Relaxed point defects in ZnMg3Te4 (I-42m)

Each is one defect in a periodic cell, named by the atoms that it adds and removes. Nearby atoms may have rearranged, and its site needn't be the most stable one. Unless it was free, the lattice is the bulk crystal's, which may come from another functional.

One Zn vacancy (Mg24Te32Zn7, net moment 2 μB), relaxed in r2SCAN:
63
Lattice="-12.7682 0 0 -12.7682 -12.7682 0 6.3841 6.3841 12.7462" pbc="T T T"
Mg -9.63 -9.63 0.007
Zn -12.768 -6.384 0
Zn -6.384 -6.384 0
Mg -3.138 -3.138 0.007
Zn -6.384 0 0
Te -17.609 -11.235 1.544
Te -14.301 -7.927 1.544
Te -7.935 -7.935 1.532
Te -11.235 -4.841 1.544
Te -4.833 -4.833 1.532
Te -7.927 -1.533 1.544
Te -11.288 -11.288 1.564
Te -1.48 -1.48 1.564
Mg -19.149 -9.58 3.177
Mg -12.768 -9.594 3.188
Mg -15.957 -6.388 3.177
Mg -9.58 -6.381 3.177
Mg -12.768 -3.175 3.188
Mg -6.388 -3.188 3.177
Mg -9.594 0 3.188
Mg -3.175 0 3.188
Te -17.497 -8.039 4.821
Te -11.113 -8.039 4.824
Te -14.424 -4.73 4.824
Te -8.039 -4.729 4.821
Te -11.107 -1.661 4.848
Te -4.73 -1.656 4.824
Te -8.039 1.656 4.824
Te -1.661 1.661 4.848
Mg -12.768 -6.384 6.373
Mg -6.384 -6.384 6.367
Zn -9.572 -3.196 6.381
Zn -3.188 -3.188 6.365
Mg -6.384 0 6.373
Mg 0 0 6.379
Zn -3.196 3.196 6.381
Zn 3.188 3.188 6.365
Te -14.423 -8.04 7.922
Te -8.045 -8.045 7.898
Te -11.114 -4.728 7.922
Te -4.723 -4.723 7.898
Te -8.04 -1.654 7.922
Te -1.655 -1.655 7.925
Te -4.728 1.654 7.922
Te 1.655 1.655 7.925
Mg -15.978 -6.384 9.558
Mg -9.559 -6.384 9.558
Mg -12.772 -3.196 9.569
Mg -6.384 -3.209 9.558
Mg -9.573 0.003 9.569
Mg -3.196 -0.003 9.569
Mg -6.384 3.209 9.558
Mg 0.003 3.196 9.569
Te -14.311 -4.851 11.202
Te -7.864 -4.904 11.182
Te -11.217 -1.551 11.214
Te -4.851 -1.543 11.202
Te -7.917 1.543 11.202
Te -1.551 1.551 11.214
Te -4.904 4.904 11.182
Te 1.543 4.851 11.202
Mg -9.523 -3.246 12.739
Mg -3.246 3.246 12.739
